Relaxed structures from a DFT study of the reaction Al-O + H2O → Al-OH + H-O of one molecule with one Al-O bond in amorphous MgAl2O4

They can include metastable forms, forms that only their symmetry keeps from distorting, and reference structures, such as a clean host or a free molecule. Many lattices were held, and may come from another functional. Learned potentials proposed many of the starting structures, and made any amorphous part.

A cell of the film with the gas or its products, at a minimum along the reaction's path (30 Al, 2 H, 15 Mg and 61 O atoms), relaxed in r2SCAN+rVV10:
108
Lattice="10.5598 -0.0863 -0.0807 -0.0863 10.4013 -0.0627 -0.0807 -0.0627 10.5396" pbc="T T T"
O 5.96 5.712 0.03
Al 0.334 9.197 -0.02
O 10.512 3.234 0.377
O 1.938 8.693 0.553
Mg 2.736 0.144 0.739
Al 8.986 4.006 0.843
O 7.492 3.095 0.909
O 0.731 6.041 0.899
O 2.687 2.354 1.144
Al 1.96 7.183 1.369
O 5.719 8.649 1.384
O 9.996 9.396 1.441
Al 9.514 0.67 1.549
Mg 5.377 6.712 1.607
H 9.163 7.789 1.587
Al 1.062 2.915 1.717
O 3.444 6.342 1.795
O 9.136 6.889 1.995
O 5.539 1.407 2.207
H 8.219 6.642 2.196
Al 7.031 2.266 2.364
Al 5.324 10.066 2.351
O 0.304 1.548 2.483
O 9.394 4.442 2.485
O 3.506 10.22 2.455
Al 0.104 5.753 2.615
O 8.145 0.877 2.658
O 1.575 4.263 2.752
Mg 3.839 2.096 2.868
Al 3.202 4.986 2.869
O 4.606 3.989 2.976
O 1.088 7.368 2.986
O 6.287 6.32 3.307
Mg 10.334 8.876 3.365
O 7.15 3.354 3.767
Al 5.977 4.642 3.904
O 8.422 8.543 3.935
O 6.12 9.764 3.86
Al 2.995 9.604 4.043
Al 7.865 10.273 4.103
Mg 8.945 4.195 4.386
O 1.302 9.862 4.376
Mg 0.579 1.348 4.467
O 2.5 2.385 4.496
Al 1.847 6.873 4.53
Al 7.212 7.389 4.466
O 3.322 7.953 4.474
O 2.919 5.426 4.56
O 0.326 5.57 4.552
O 9.543 0.267 4.955
Al 1.525 4.056 4.976
O 4.102 0.197 5.171
O 8.162 6.034 5.201
O -0.055 3.113 5.288
Mg 4.556 6.813 5.508
O 5.69 5.045 5.622
O 6.083 8.029 5.714
Al 5.614 9.811 5.697
O 7.236 0.453 5.851
Al 3.293 1.612 5.943
O 1.177 7.429 6.028
Mg 9.824 6.748 6.131
Mg 1.009 9.406 6.345
O 8.115 3.671 6.396
Mg 6.659 2.28 6.57
O 2.226 3.991 6.637
Al 8.903 -0.055 6.657
O 4.652 2.438 6.722
Al 7.296 5.289 6.682
Al 9.699 2.948 6.812
Mg 4.181 4.374 6.819
O 9.659 8.708 6.754
O 1.981 0.806 6.864
O 3.729 6.385 7.254
O 9.6 1.345 7.518
Al 2.116 7.066 7.483
O 5.036 10.113 7.454
O 8.378 6.442 7.735
O 2.286 8.781 7.873
O 7.971 9.777 8.107
O 10.407 3.732 8.177
O 6.269 5.037 8.193
Al 1.587 4.251 8.269
O 1.098 6.002 8.335
Al 8.673 8.172 8.323
Al 3.888 9.163 8.394
O 6.836 1.942 8.51
Al 2.026 0.765 8.603
Al 5.215 1.092 8.89
O 1.903 2.478 9.02
Mg 4.481 6.013 9.149
Al 7.723 0.633 9.307
Mg 10.364 2.003 9.348
O 3.558 0.265 9.407
O 3.064 4.637 9.396
Al 7.263 6.032 9.414
O 10.012 7.923 9.44
O 4.603 7.985 9.424
Mg 10.28 5.934 9.604
O 7.371 7.781 9.644
O 4.759 2.525 9.833
O 0.914 0.263 9.877
Mg 6.353 3.602 9.856
O 6.206 0.015 10.031
Al 3.171 3.053 10.131
O 8.557 5.09 10.121
Al 6.008 8.689 10.222
O 8.981 0.942 10.435

A cell of the film with the gas or its products, at a minimum along the reaction's path (30 Al, 2 H, 15 Mg and 61 O atoms), relaxed in r2SCAN+rVV10:
108
Lattice="10.5598 -0.0863 -0.0807 -0.0863 10.4013 -0.0627 -0.0807 -0.0627 10.5396" pbc="T T T"
O 9.018 1.052 -0.061
O 5.937 5.706 0.002
Al 0.308 9.191 -0.035
O 10.471 3.258 0.468
O 1.924 8.7 0.528
Mg 2.851 0.072 0.681
Al 8.961 4.107 0.837
O 0.664 6.087 0.852
O 7.509 3.138 0.969
O 2.736 2.213 1.106
Al 1.977 7.165 1.287
O 5.693 8.659 1.313
O 9.994 9.411 1.427
Al 9.532 0.679 1.566
Al 1.14 2.816 1.649
Mg 5.511 6.707 1.631
H 8.201 7.691 1.632
O 3.473 6.327 1.696
H 8.318 6.209 2.221
O 7.723 7.019 2.154
O 5.63 1.325 2.384
Al 7.085 2.256 2.417
O 9.27 4.876 2.405
Al 5.396 9.983 2.399
O 0.321 1.562 2.518
O 1.688 4.242 2.526
O 3.568 10.149 2.458
Al 0.362 5.57 2.571
O 8.205 0.86 2.723
Al 3.305 4.984 2.808
Mg 3.88 2.022 2.875
O 4.632 3.885 2.947
O 1.108 7.296 2.947
Mg -0.092 8.908 3.314
O 5.777 6.317 3.571
O 7.225 3.403 3.76
O 6.347 9.424 3.788
Al 5.928 4.574 3.974
Al 3.021 9.562 4.044
Al 7.106 7.492 4.224
O 8.693 8.48 4.17
Al 8.009 10.236 4.17
O 1.324 9.865 4.338
Mg 8.994 4.322 4.388
O 0.445 5.41 4.427
Mg 0.623 1.364 4.515
O 2.58 2.379 4.535
O 2.945 5.374 4.499
Al 1.826 6.8 4.535
O 3.259 7.925 4.549
O 8.026 6.047 5.038
O 4.215 0.172 5.108
O 9.58 0.395 5.066
Al 1.629 4.021 5.065
O 0.03 3.127 5.344
Mg 4.604 6.707 5.398
O 5.688 4.77 5.716
O 6.119 7.966 5.739
Al 5.682 9.717 5.744
O 7.219 0.458 5.803
Mg 9.495 7.171 5.857
Al 3.356 1.54 5.966
O 1.016 7.338 5.995
Mg 1 9.39 6.303
O 8.194 3.758 6.385
Mg 6.713 2.376 6.537
Al 7.292 5.342 6.627
Al 8.937 0.072 6.737
O 2.307 4.005 6.699
O 1.973 0.807 6.821
Al 9.757 3.06 6.849
O 9.701 8.87 6.844
O 4.636 2.27 6.987
Mg 4.263 4.335 7.078
O 3.744 6.391 7.196
Al 2.105 7.044 7.403
O 5.055 10.05 7.419
O 9.614 1.475 7.588
O 8.359 6.551 7.611
O 2.273 8.765 7.744
O 7.962 9.861 8.133
O 10.446 3.868 8.229
O 6.277 5.067 8.166
Al 1.656 4.284 8.32
Al 8.652 8.234 8.324
Al 3.843 9.169 8.323
O 6.87 2.005 8.476
O 1.317 6.042 8.521
Al 1.949 0.791 8.568
Al 5.184 1.169 8.699
O 1.858 2.495 9.059
Mg 4.424 6.087 9.176
O 3.508 0.293 9.296
Al 7.669 0.693 9.348
O 3.237 4.523 9.308
Mg 10.322 2.061 9.39
Al 7.213 6.064 9.384
O 9.968 7.914 9.442
O 4.52 8.029 9.415
Mg 10.269 5.928 9.488
O 7.308 7.813 9.587
O 0.854 0.259 9.837
O 4.826 2.457 9.893
Mg 6.346 3.627 9.886
O 6.134 0.064 9.97
Al 3.231 2.963 10.11
O 8.532 5.131 10.068
Al 5.945 8.742 10.154

A cell of the film with the gas or its products, at a minimum along the reaction's path (30 Al, 2 H, 15 Mg and 61 O atoms), relaxed in r2SCAN+rVV10:
108
Lattice="10.5598 -0.0863 -0.0807 -0.0863 10.4013 -0.0627 -0.0807 -0.0627 10.5396" pbc="T T T"
O 9.006 1.108 -0.042
O 5.902 5.714 0.052
O 10.524 3.3 0.334
O 1.916 8.683 0.489
Mg 2.704 0.139 0.721
H 10.392 6.665 0.721
O 0.609 6.145 0.767
Al 8.98 4.002 0.87
O 7.457 3.137 0.957
O 2.647 2.327 1.145
Al 2.006 7.186 1.311
O 5.747 8.669 1.389
O 10.063 9.501 1.379
Al 9.515 0.71 1.586
Mg 5.41 6.741 1.635
Al 1.035 2.961 1.705
O 3.474 6.316 1.68
O 5.532 1.408 2.232
H 8.515 6.663 2.267
Al 7.022 2.269 2.4
O 9.445 6.882 2.378
Al 5.322 10.066 2.376
O 3.496 10.195 2.438
O 0.27 1.641 2.514
O 9.465 4.308 2.522
O 1.591 4.388 2.586
O 8.149 0.895 2.711
Al 3.225 5.02 2.84
Al 0.129 5.674 2.762
Mg 3.825 2.1 2.86
O 1.253 7.251 2.939
O 4.603 3.99 2.966
Mg 10.223 8.594 3.099
O 6.197 6.341 3.383
O 7.128 3.356 3.805
Al 5.949 4.641 3.936
O 6.122 9.771 3.888
O 8.428 8.595 4.047
Al 2.941 9.607 4.028
Al 7.883 10.309 4.175
O 1.215 9.802 4.278
Mg 8.926 4.143 4.415
Mg 0.546 1.332 4.463
O 2.501 2.445 4.494
O 2.95 5.422 4.549
Al 1.904 6.882 4.542
Al 7.198 7.418 4.476
O 3.349 7.98 4.521
O 0.387 5.527 4.61
O 4.059 0.227 5.147
O 9.505 0.396 5.087
Al 1.563 4.059 5.074
O 8.136 6.038 5.207
O -0.019 3.125 5.348
Mg 4.581 6.797 5.529
O 5.687 4.997 5.67
Al 5.582 9.807 5.699
O 6.085 8.03 5.75
O 7.192 0.461 5.91
Al 3.272 1.636 5.947
Mg 9.782 6.834 6.04
O 1.15 7.456 5.999
Mg 0.916 9.436 6.256
O 8.123 3.671 6.407
Mg 6.66 2.292 6.582
Al 8.875 0.004 6.739
O 2.296 3.985 6.694
Al 7.31 5.284 6.698
O 1.912 0.837 6.8
O 4.631 2.378 6.842
Al 9.706 2.971 6.842
O 9.609 8.735 6.785
Mg 4.25 4.369 6.952
O 3.729 6.417 7.283
O 5.003 10.095 7.443
Al 2.111 7.122 7.452
O 9.587 1.406 7.604
O 8.476 6.39 7.753
O 2.244 8.837 7.832
O 10.382 3.849 8.187
O 6.273 5.047 8.208
O 7.997 9.826 8.201
Al 1.608 4.276 8.299
O 1.16 6.03 8.328
Al 8.646 8.184 8.336
Al 3.84 9.19 8.397
Al 1.964 0.762 8.543
O 6.818 1.983 8.526
Al 5.164 1.142 8.809
O 1.855 2.484 9.003
Mg 10.046 5.769 9.141
Mg 4.381 6.068 9.235
O 3.502 0.309 9.365
Al 7.676 0.688 9.371
Mg 10.345 2.001 9.381
O 3.034 4.631 9.457
Al 7.185 6.032 9.471
O 9.963 7.855 9.46
O 4.514 8.03 9.479
O 7.268 7.78 9.551
O 0.85 0.256 9.805
O 4.724 2.536 9.829
Mg 6.308 3.6 9.906
O 6.136 0.053 10.014
Al 3.128 3.018 10.138
O 8.505 5.136 10.197
Al 5.96 8.729 10.211
Al 0.216 9.132 10.468

A cell of the film after the reaction (30 Al, 2 H, 15 Mg and 61 O atoms), relaxed in r2SCAN+rVV10:
108
Lattice="10.5598 -0.0863 -0.0807 -0.0863 10.4013 -0.0627 -0.0807 -0.0627 10.5396" pbc="T T T"
O 8.973 1.13 -0.051
O 5.894 5.71 0.027
Al 0.286 9.217 -0.045
H 1.613 5.419 0.138
O -0.032 3.407 0.413
O 1.911 8.742 0.526
O 0.98 6.056 0.553
Mg 2.688 0.186 0.722
O 7.445 3.161 0.949
Al 8.974 4.017 0.872
O 2.628 2.326 1.14
Al 2.078 7.247 1.331
O 5.735 8.686 1.38
O 10.03 9.526 1.381
Al 9.49 0.728 1.578
Mg 5.471 6.747 1.633
Al 1.02 2.968 1.719
O 3.54 6.365 1.73
H 8.651 6.684 1.952
O 5.515 1.426 2.193
O 9.548 6.862 2.248
Al 7.007 2.28 2.386
Al 5.309 10.084 2.361
O 3.486 10.216 2.437
O 0.249 1.649 2.513
O 9.497 4.295 2.522
O 1.615 4.391 2.586
O 8.131 0.912 2.704
Al 3.247 5.044 2.85
Al 0.153 5.665 2.772
Mg 3.814 2.105 2.86
O 1.276 7.213 2.918
O 4.605 3.987 2.97
Mg 10.21 8.568 3.061
O 6.245 6.322 3.374
O 7.131 3.356 3.796
Al 5.957 4.641 3.927
O 6.102 9.809 3.875
O 8.408 8.585 3.962
Al 2.934 9.606 4.019
Al 7.872 10.296 4.149
O 1.206 9.794 4.252
Mg 8.926 4.141 4.413
Mg 0.525 1.317 4.452
O 2.491 2.443 4.494
Al 1.913 6.877 4.537
Al 7.245 7.384 4.473
O 3.355 7.981 4.514
O 2.969 5.42 4.565
O 0.414 5.513 4.613
O 4.045 0.223 5.14
O 9.497 0.36 5.077
Al 1.559 4.044 5.073
O 8.186 6.03 5.242
O -0.03 3.112 5.347
Mg 4.586 6.808 5.54
O 5.695 5.009 5.658
O 6.102 8.028 5.721
Al 5.575 9.804 5.681
O 7.184 0.455 5.898
Al 3.254 1.617 5.941
O 1.155 7.485 5.971
Mg 9.838 6.748 6.191
Mg 0.863 9.439 6.227
O 8.106 3.654 6.394
Mg 6.65 2.28 6.569
Al 8.845 -0.021 6.726
O 2.287 3.975 6.699
Al 7.31 5.272 6.706
O 1.891 0.819 6.789
O 4.619 2.367 6.825
Al 9.678 2.936 6.834
O 9.567 8.707 6.778
Mg 4.243 4.358 6.886
O 3.696 6.382 7.301
Al 2.085 7.121 7.436
O 4.979 10.091 7.426
O 9.571 1.368 7.59
O 8.41 6.398 7.802
O 2.22 8.825 7.851
O 10.333 3.788 8.196
O 6.261 5.017 8.202
O 1.01 6.02 8.176
O 7.947 9.829 8.188
Al 1.516 4.266 8.263
Al 8.605 8.199 8.339
Al 3.818 9.201 8.398
Al 1.932 0.762 8.536
O 6.792 1.995 8.518
Al 5.127 1.175 8.775
O 1.841 2.489 8.97
O 3.483 0.332 9.35
Mg 4.345 6.054 9.256
Al 7.643 0.694 9.362
Mg 10.315 2.01 9.374
Al 7.195 6.04 9.438
Mg 10.114 5.95 9.378
O 9.956 7.933 9.432
O 4.49 8.03 9.472
O 2.822 4.703 9.593
O 7.25 7.794 9.577
O 4.664 2.62 9.743
O 0.836 0.283 9.822
Mg 6.292 3.615 9.891
O 6.091 0.075 9.999
Al 3.066 3.036 10.133
O 8.515 5.19 10.242
Al 5.932 8.746 10.202

A cell of the film after the gas was taken out (30 Al, 15 Mg and 60 O atoms), relaxed in r2SCAN+rVV10:
105
Lattice="10.5598 -0.0863 -0.0807 -0.0863 10.4013 -0.0627 -0.0807 -0.0627 10.5396" pbc="T T T"
O 5.935 5.729 0.028
Al 0.302 9.21 -0.023
O 10.467 3.284 0.425
O 1.922 8.693 0.521
Mg 2.771 0.111 0.691
Al 8.961 4.123 0.888
O 0.632 6.113 0.92
O 7.504 3.15 0.965
O 2.697 2.279 1.124
Al 1.934 7.199 1.353
O 5.731 8.661 1.36
O 10.063 9.475 1.442
Al 9.514 0.701 1.555
Mg 5.41 6.732 1.62
Al 1.091 2.878 1.665
O 3.435 6.362 1.766
O 5.553 1.388 2.239
Al 7.039 2.258 2.383
Al 5.338 10.047 2.355
O 3.517 10.186 2.444
O 0.267 1.624 2.524
O 9.313 4.745 2.489
O 1.637 4.275 2.604
O 8.143 0.863 2.666
Al 0.303 5.61 2.655
Al 3.255 4.992 2.841
Mg 3.844 2.062 2.871
O 4.618 3.944 2.951
O 1.074 7.319 3.008
Mg 10.354 8.847 3.276
O 6.123 6.303 3.398
O 7.176 3.345 3.785
O 8.465 8.459 3.84
O 6.147 9.682 3.85
Al 5.959 4.597 3.928
Al 3.004 9.588 4.041
Al 7.894 10.208 4.076
O 1.306 9.847 4.349
Mg 8.961 4.24 4.384
Al 7.208 7.357 4.401
Mg 0.576 1.333 4.486
O 2.547 2.411 4.53
O 2.959 5.404 4.535
O 0.436 5.46 4.549
O 3.314 7.945 4.523
Al 1.865 6.841 4.556
O 9.546 0.229 4.95
O 4.13 0.212 5.137
Al 1.6 4.024 5.075
O 8.154 6.015 5.182
O -0.009 3.097 5.314
Mg 4.586 6.748 5.491
O 5.689 4.921 5.667
O 6.121 7.982 5.708
Al 5.636 9.759 5.684
O 7.239 0.436 5.824
Al 3.311 1.582 5.971
O 1.13 7.377 6.037
Mg 9.755 6.8 6.139
Mg 0.983 9.384 6.316
O 8.147 3.674 6.392
Mg 6.708 2.276 6.543
Al 8.903 -0.032 6.661
O 2.305 3.993 6.708
Al 7.299 5.272 6.682
O 9.626 8.718 6.746
O 1.949 0.811 6.831
Al 9.725 2.964 6.819
O 4.646 2.307 6.933
Mg 4.275 4.341 7.028
O 3.743 6.388 7.269
O 5.042 10.055 7.406
O 9.637 1.361 7.507
Al 2.12 7.062 7.48
O 8.372 6.444 7.718
O 2.267 8.785 7.821
O 7.979 9.824 8.114
O 10.41 3.773 8.184
O 6.254 5.019 8.191
Al 1.6 4.266 8.316
Al 8.63 8.196 8.314
O 1.156 6.019 8.418
Al 3.859 9.184 8.363
O 6.865 1.978 8.486
Al 1.963 0.79 8.574
Al 5.177 1.17 8.727
O 1.87 2.496 9.043
Mg 4.42 6.068 9.216
O 3.522 0.311 9.32
Al 7.675 0.653 9.327
Mg 10.313 2.04 9.37
O 3.099 4.61 9.418
Al 7.219 6.051 9.402
O 9.972 7.951 9.421
O 4.52 8.027 9.454
Mg 10.246 5.979 9.587
O 7.289 7.802 9.56
O 4.785 2.524 9.832
O 0.878 0.275 9.857
Mg 6.366 3.606 9.884
O 6.134 0.049 9.97
Al 3.192 3.011 10.128
O 8.528 5.141 10.119
Al 5.96 8.729 10.19
O 8.937 0.984 10.451

A cell of the film with the gas or its products, at a minimum along the reaction's path (30 Al, 2 H, 15 Mg and 61 O atoms), relaxed in r2SCAN+rVV10:
108
Lattice="10.2582 -0.2571 -0.1185 -0.2601 10.8753 0.1505 -0.1192 0.1544 10.2753" pbc="T T T"
O 7.475 4.069 0.016
O 8.158 1.34 0.203
O 5.181 2.858 0.198
Al 7.132 -0.021 0.457
Mg 0.372 7.211 0.491
O 0.896 1.271 0.613
Al 5.711 4.513 0.572
O 2.487 6.924 0.679
Al 7.94 2.77 1.136
Al 3.75 10.612 1.129
Mg 0.774 3.231 1.155
O 2.377 4.305 1.179
O 5.645 8.053 1.195
Mg 9.616 10.163 1.181
O 5.625 0.307 1.332
O 3.211 1.261 1.274
H 7.684 5.95 1.407
H 6.259 6.806 1.386
O 6.705 5.852 1.496
Al 5.073 2.009 1.705
O 7.733 9.877 1.745
O 0.173 8.722 1.764
O 3.091 9.2 1.783
O 9.587 6.042 1.928
O 9.38 3.251 1.974
O 4.734 4.711 2.191
Mg 3.668 7.39 2.242
O 6.672 2.666 2.361
Al 1.763 1.117 2.466
Al 6.683 8.775 2.542
Al 3.149 3.872 2.772
Al 9.397 7.597 2.789
O 0.245 0.263 2.877
O 1.64 2.796 3.038
Al 9.394 4.677 2.979
O 4.196 2.408 3.186
O 7.717 7.574 3.221
Mg 1.673 9.107 3.299
Al 6.047 5.003 3.407
O 2.663 0.101 3.732
O 7.771 4.579 3.668
O 2.595 7.396 3.861
O 5.44 6.491 4.04
O 7.935 1.098 4.085
Al 7.275 2.779 4.149
O 6.006 9.213 4.127
Al 9.541 0.287 4.152
Al 3.886 1.148 4.37
O -0.009 8.195 4.396
O 3.093 4.601 4.542
O 0.155 5.029 4.516
O 5.792 3.697 4.816
Mg 1.306 3.341 4.942
O 5.478 0.767 4.968
Mg 1.122 6.748 5.008
Al 6.422 7.629 4.996
Al 6.756 10.582 5.037
Mg 3.792 6.537 5.118
O 8.457 9.809 5.07
O 0.254 1.543 5.369
Al 4.17 3.634 5.599
O 3.138 2.15 5.678
O 8.181 3.09 5.726
Al 9.39 8.439 5.836
Mg 9.043 5.006 5.903
O 7.828 7.133 5.951
O 5.066 7.638 6.291
Mg 1.905 0.426 6.401
Al 9.446 2.079 6.416
O 0.541 9.669 6.622
O -0.108 6.841 6.744
O 2.543 7.341 6.709
Al 5.276 0.514 6.763
Mg 6.599 3.594 6.843
O 3.559 10.346 6.843
O 6.47 10.353 6.833
O 0.41 3.632 6.885
O 4.638 4.565 7.042
Al 3.789 8.616 7.076
O 5.47 2.072 7.504
O 8.693 1.045 7.574
O 7.874 4.98 7.615
O 8.69 8.751 7.622
Al 8.155 6.973 7.843
Al 1.205 7.082 7.868
Mg 5.046 6.312 7.953
Al 7.74 10.263 8.137
O 1.155 0.653 8.3
Al 1.143 3.917 8.431
Al 0.072 9.858 8.366
Mg 4.359 3.227 8.655
O 1.745 5.567 8.734
O 6.635 7.208 8.778
O 4.17 8.235 8.805
O 2.452 2.876 8.974
O 1.012 8.437 9.027
Al 8.646 4.725 9.204
Mg 9.641 1.305 9.273
O 9.258 6.364 9.259
O 9.972 3.478 9.403
O 6.421 10.046 9.438
O 9.113 10.194 9.51
Al 5.735 8.419 9.645
Al 2.178 1.225 9.679
O 4.475 5.423 9.679
O 3.073 10.723 9.754
Mg 2.656 8.793 10.032
Al 2.792 5.576 10.232

A cell of the film with the gas or its products, at a minimum along the reaction's path (30 Al, 2 H, 15 Mg and 61 O atoms), relaxed in r2SCAN+rVV10:
108
Lattice="10.2582 -0.2571 -0.1185 -0.2601 10.8753 0.1505 -0.1192 0.1544 10.2753" pbc="T T T"
O 8.145 1.364 0.211
O 5.172 2.867 0.211
Al 7.128 -0.003 0.453
Mg 0.45 7.175 0.453
O 0.886 1.284 0.606
Al 5.713 4.524 0.587
O 2.512 6.908 0.673
Al 7.91 2.823 1.098
Mg 0.723 3.236 1.148
Al 3.773 10.61 1.149
O 2.329 4.276 1.161
O 5.645 8.063 1.157
Mg 9.62 10.172 1.163
O 3.202 1.249 1.286
O 5.639 0.349 1.355
H 6.184 6.583 1.391
O 6.666 5.73 1.608
Al 5.059 2.038 1.722
O 0.314 8.772 1.688
O 3.191 9.171 1.819
O 7.733 9.906 1.752
O 9.337 3.272 1.977
O 9.926 6.008 1.978
O 4.604 4.747 2.218
Mg 3.7 7.314 2.233
H 7.632 6.638 2.293
O 6.647 2.818 2.358
Al 1.737 1.127 2.454
Al 6.693 8.742 2.459
Al 9.647 7.581 2.701
O 0.213 0.294 2.847
Al 3.096 3.87 2.776
O 7.889 7.474 2.801
Al 9.453 4.686 2.988
O 1.604 2.8 3.051
O 4.176 2.409 3.199
Al 6.052 4.991 3.319
Mg 1.802 9.113 3.305
O 2.636 0.099 3.713
O 7.828 4.663 3.745
O 2.613 7.365 3.867
Al 9.524 0.33 4.119
O 7.897 1.12 4.05
Al 7.311 2.829 4.149
O 5.489 6.476 4.063
O 6.131 9.106 4.098
Al 3.868 1.127 4.354
O 0.009 8.22 4.383
O 3.075 4.563 4.58
O 0.157 5.033 4.571
O 5.808 3.682 4.804
O 5.437 0.648 4.925
Mg 1.303 3.352 4.978
Mg 1.119 6.756 5.045
O 8.473 9.83 5.023
Al 6.768 10.566 5.001
Mg 3.768 6.444 5.109
Al 6.262 7.634 5.145
O 0.237 1.55 5.354
Al 4.189 3.591 5.597
O 3.154 2.106 5.686
O 8.194 3.093 5.734
Mg 8.867 5.112 5.757
Al 9.397 8.482 5.818
O 7.78 7.17 5.877
O 4.943 7.6 6.33
Mg 1.895 0.449 6.412
Al 9.462 2.092 6.425
O 0.543 9.689 6.619
Al 5.256 0.456 6.735
O -0.213 6.896 6.745
O 2.436 7.301 6.711
O 6.472 10.315 6.798
O 0.479 3.564 6.904
Mg 6.607 3.566 6.852
O 3.525 10.306 6.858
O 4.656 4.535 7.042
Al 3.663 8.574 7.12
O 5.463 2.026 7.465
O 8.681 1.048 7.564
O 7.863 5.018 7.569
O 8.685 8.768 7.593
Al 8.189 6.98 7.799
Al 1.108 7.044 7.897
Mg 5.048 6.282 7.98
Al 7.731 10.267 8.124
O 1.158 0.651 8.314
Al 0.075 9.864 8.366
Al 1.157 3.89 8.451
Mg 4.378 3.192 8.653
O 1.724 5.553 8.749
O 6.649 7.233 8.721
O 4.153 8.211 8.815
O 2.476 2.861 8.988
O 1.023 8.441 9.021
Al 8.641 4.738 9.163
O 9.314 6.359 9.214
Mg 9.626 1.313 9.267
O 9.953 3.471 9.389
O 6.409 10.062 9.429
O 9.098 10.196 9.5
Al 5.739 8.415 9.628
Al 2.182 1.219 9.695
O 4.474 5.416 9.684
O 3.072 10.71 9.782
Mg 2.667 8.785 10.062
O 7.327 4.215 10.196
Al 2.792 5.548 10.239

A cell of the film after the reaction (30 Al, 2 H, 15 Mg and 61 O atoms), relaxed in r2SCAN+rVV10:
108
Lattice="10.2582 -0.2571 -0.1185 -0.2601 10.8753 0.1505 -0.1192 0.1544 10.2753" pbc="T T T"
O 8.124 1.363 0.176
O 5.19 2.897 0.221
Al 7.116 -0.011 0.428
Mg 0.407 7.179 0.439
O 0.886 1.267 0.595
Al 5.659 4.576 0.605
O 2.473 6.928 0.653
Al 7.892 2.804 1.092
Mg 0.737 3.219 1.136
Al 3.767 10.609 1.119
O 2.331 4.299 1.164
O 5.518 8.197 1.163
Mg 9.607 10.157 1.158
O 5.63 0.346 1.342
O 3.21 1.259 1.267
H 7.654 5.521 1.263
O 6.76 5.647 1.629
Al 5.06 2.035 1.715
O 0.218 8.726 1.682
O 7.717 9.918 1.748
O 3.047 9.228 1.777
O 9.753 5.981 1.938
O 9.337 3.246 1.956
O 4.647 4.758 2.215
Mg 3.696 7.406 2.172
O 6.658 2.77 2.379
H 7.36 6.739 2.407
Al 6.604 8.803 2.442
Al 1.763 1.115 2.45
Al 9.531 7.557 2.693
O 0.253 0.239 2.85
Al 3.111 3.885 2.768
O 7.772 7.533 2.864
O 1.613 2.794 3.035
Al 9.456 4.639 2.996
O 4.176 2.419 3.188
Al 6.081 4.945 3.35
Mg 1.713 9.124 3.287
O 2.652 0.105 3.733
O 7.853 4.615 3.786
O 2.612 7.391 3.826
O 7.925 1.09 4.047
Al 9.54 0.284 4.113
O 5.526 6.443 4.07
O 6.069 9.134 4.105
Al 7.309 2.779 4.166
Al 3.883 1.143 4.359
O -0.038 8.172 4.357
O 0.191 5.013 4.546
O 3.089 4.58 4.561
O 5.81 3.663 4.812
O 5.463 0.7 4.937
Mg 1.322 3.325 4.967
Mg 1.128 6.751 5.013
O 8.462 9.795 5.012
Al 6.767 10.561 5.003
Mg 3.781 6.472 5.055
Al 6.278 7.638 5.122
O 0.25 1.52 5.341
Al 4.186 3.61 5.598
O 3.151 2.129 5.679
O 8.188 3.049 5.75
Mg 8.902 5.063 5.765
Al 9.375 8.438 5.811
O 7.781 7.17 5.887
O 4.952 7.599 6.308
Mg 1.897 0.418 6.378
Al 9.47 2.054 6.415
O 0.527 9.665 6.592
Al 5.264 0.46 6.743
O -0.198 6.865 6.722
O 2.447 7.307 6.677
O 3.53 10.311 6.827
O 6.467 10.303 6.793
O 0.468 3.554 6.883
Mg 6.601 3.552 6.854
O 4.659 4.525 7.053
Al 3.677 8.579 7.089
O 5.471 2.016 7.496
O 8.691 1.01 7.552
O 7.859 5.002 7.553
O 8.678 8.747 7.595
Al 8.153 6.969 7.809
Al 1.123 7.049 7.861
Mg 5.023 6.291 7.968
Al 7.721 10.243 8.122
O 1.156 0.636 8.289
Al 0.058 9.855 8.342
Al 1.157 3.884 8.426
Mg 4.38 3.191 8.663
O 1.711 5.552 8.726
O 6.621 7.223 8.74
O 4.133 8.209 8.79
O 2.471 2.86 8.979
O 1.002 8.433 8.995
Al 8.65 4.71 9.131
O 9.276 6.346 9.216
Mg 9.621 1.297 9.258
O 9.961 3.456 9.368
O 6.402 10.045 9.414
O 9.096 10.183 9.495
Al 2.177 1.212 9.67
O 4.442 5.435 9.679
Al 5.702 8.406 9.655
O 3.092 10.727 9.742
Mg 2.639 8.804 10.023
O 7.346 4.234 10.204
Al 2.761 5.571 10.225
